Relaxed point defects in N5NbTi4 (R-3m)

Each is one defect in a periodic cell, named by the atoms that it adds and removes. Nearby atoms may have rearranged, and its site needn't be the most stable one. Unless it was free, the lattice is the bulk crystal's, which may come from another functional.

One interstitial H atom (HN30Nb6Ti24), relaxed in r2SCAN with the lattice free:
61
Lattice="4.4908 2.5922 -0.0012 -8.9817 0 0 0 -1.7394 25.148" pbc="T T T"
N -5.975 0.006 0.007
N -0.006 0.006 0.007
N 1.5 2.582 0.005
Nb -2.991 1.728 1.416
Nb 0.003 1.728 1.422
Nb 2.997 1.728 1.422
N -5.986 -0.002 2.766
N -2.991 0.002 2.766
N 0.004 -0.002 2.766
Ti -4.487 0.862 4.054
Ti -1.495 0.862 4.054
Ti 1.5 0.86 4.054
N -2.991 1.725 5.214
N 0.003 1.726 5.214
N 2.997 1.726 5.214
Ti -5.986 0 6.435
Ti -2.991 0.001 6.437
Ti 0.004 0 6.435
N -4.488 0.861 7.679
N -1.494 0.861 7.679
N 1.5 0.862 7.679
Ti -2.991 1.722 8.91
Ti 0.002 1.718 8.909
Ti 2.998 1.718 8.909
N -5.984 -0.005 10.114
N -2.991 -0.005 10.115
N 0.003 -0.005 10.114
Ti -4.489 0.867 11.329
Ti -1.492 0.867 11.329
Ti 1.5 0.863 11.33
N -2.991 1.722 12.56
N 0.003 1.723 12.56
N 2.997 1.723 12.56
Ti -5.985 -0.011 13.793
Ti -2.991 -0.011 13.791
Ti 0.003 -0.011 13.793
N -4.487 0.858 15.005
N -1.494 0.858 15.005
N 1.5 0.86 15.005
Ti -7.482 -0.867 16.208
Ti -4.488 -0.868 16.208
Ti -1.493 -0.868 16.208
N -5.985 -0.008 17.443
N -2.991 -0.008 17.442
N 0.003 -0.008 17.443
Ti -4.489 0.854 18.694
Ti -1.493 0.854 18.694
Ti 1.5 0.855 18.692
N -7.482 -0.877 19.902
N -4.484 -0.871 19.902
N -1.497 -0.871 19.902
Ti -5.985 -0.009 21.044
Ti 0.003 -0.009 21.044
Ti -2.991 -0.011 21.059
N 1.5 0.846 22.374
N -4.496 0.86 22.374
N -1.486 0.86 22.374
Nb -4.531 -0.898 23.74
Nb -1.451 -0.898 23.74
Nb -7.482 -0.823 23.739
H -2.991 -0.009 23.739
